Relaxed structures: I4/mmm In(101) on P63/mmc Hf2S(0001)

7 cells of In(101) on 7 of Hf2S(0001), with [3-1-3] along [5-4-10]; the film is strained by +1.8% and +1.1% in the plane and −2.3% along its normal. The learned potential PET-MAD placed the film on the substrate, for up to three pairs of terminations. DFT then relaxed up to 6 Å on each side of the interface, with the rest of the substrate held and the rest of the film rigid, and the same atoms of each slab alone.

The interface (Hf28In35S14), relaxed in r2SCAN+rVV10:
77
Lattice="-1.6829 8.7445 0 -6.7315 -5.8296 0 0 0 35.84" pbc="T T F"
S -5.051 -2.919 6.583
S -6.734 -0.004 6.583
S -3.368 -0.004 6.583
S -5.051 2.911 6.583
S -1.685 2.911 6.583
S -3.368 5.826 6.583
S -1.685 8.741 6.583
Hf -6.731 -3.889 8.118
Hf -5.048 -0.974 8.118
Hf -1.682 -0.974 8.118
Hf -6.731 1.94 8.118
Hf -3.365 1.94 8.118
Hf -5.048 4.855 8.118
Hf -1.682 4.855 8.118
Hf -6.732 -1.944 10.527
Hf -3.366 -1.944 10.527
Hf -5.049 0.971 10.527
Hf -1.683 0.971 10.527
Hf -6.732 3.886 10.527
Hf -3.366 3.886 10.527
Hf -1.683 6.801 10.527
S -5.048 -2.917 12.281
S -6.73 -0.003 12.279
S -3.361 -0.001 12.283
S -5.046 2.916 12.283
S -1.685 2.911 12.287
S -3.364 5.826 12.285
S -1.684 8.742 12.286
Hf -6.736 -1.944 14.04
Hf -3.371 -1.943 14.042
Hf -5.05 0.974 14.036
Hf -6.736 3.888 14.042
Hf -1.681 6.791 14.045
Hf -1.687 0.972 14.058
Hf -3.37 3.885 14.057
Hf -6.725 -3.873 16.397
Hf -5.067 -0.95 16.378
Hf -1.677 -0.983 16.389
Hf -3.396 1.946 16.412
Hf -6.726 1.957 16.379
Hf -5.059 4.88 16.395
Hf -1.667 4.854 16.409
In -6.711 0.09 18.832
In -5.164 2.978 18.849
In -1.687 8.723 18.841
In -5.101 -2.842 18.86
In -3.362 -0.091 18.866
In -1.697 2.878 18.894
In -3.364 5.813 18.862
In -6.593 -3.196 21.539
In -3.472 -1.873 21.503
In -3.077 1.538 21.485
In -2.387 4.813 21.563
In -6.065 0.229 21.698
In -5.572 3.633 21.708
In -1.999 8.121 21.71
In -4.616 -2.912 24.384
In -7.26 -0.83 24.384
In -4.135 0.419 24.384
In -1.009 1.669 24.384
In -6.779 2.501 24.384
In -3.654 3.751 24.384
In -3.173 7.082 24.384
In -5.799 -4.462 26.948
In -5.318 -1.131 26.948
In -2.193 0.119 26.948
In -7.963 0.951 26.948
In -4.838 2.201 26.948
In -1.712 3.45 26.948
In -4.357 5.532 26.948
In -6.517 -2.67 29.604
In -3.391 -1.421 29.604
In -0.266 -0.172 29.604
In -6.036 0.661 29.604
In -2.91 1.91 29.604
In -5.555 3.992 29.604
In -2.43 5.242 29.604

The strained slab of I4/mmm In(101) alone (In35), relaxed in r2SCAN+rVV10:
35
Lattice="-1.6829 8.7445 0 -6.7315 -5.8296 0 0 0 24" pbc="T T F"
In -6.117 -5.023 6.724
In -5.638 -1.692 6.724
In -2.514 -0.442 6.723
In -5.156 1.64 6.723
In -2.031 2.888 6.723
In -4.675 4.971 6.723
In -1.551 6.22 6.723
In -6.72 -3.05 9.379
In -3.595 -1.801 9.379
In -6.238 0.282 9.379
In -3.113 1.531 9.379
In -5.759 3.613 9.379
In -2.632 4.862 9.378
In -2.153 8.192 9.378
In -4.739 -3.263 11.996
In -7.383 -1.181 11.996
In -4.258 0.068 11.996
In -1.132 1.318 11.996
In -6.902 2.15 11.996
In -3.777 3.4 11.996
In -3.296 6.731 11.996
In -5.922 -4.813 14.56
In -5.441 -1.482 14.56
In -2.316 -0.232 14.56
In -4.961 1.85 14.56
In -1.835 3.099 14.56
In -4.48 5.181 14.56
In -1.354 6.43 14.56
In -6.64 -3.021 17.216
In -3.514 -1.772 17.216
In -6.159 0.31 17.216
In -3.034 1.559 17.216
In -5.678 3.641 17.216
In -2.553 4.891 17.216
In -2.072 8.222 17.216
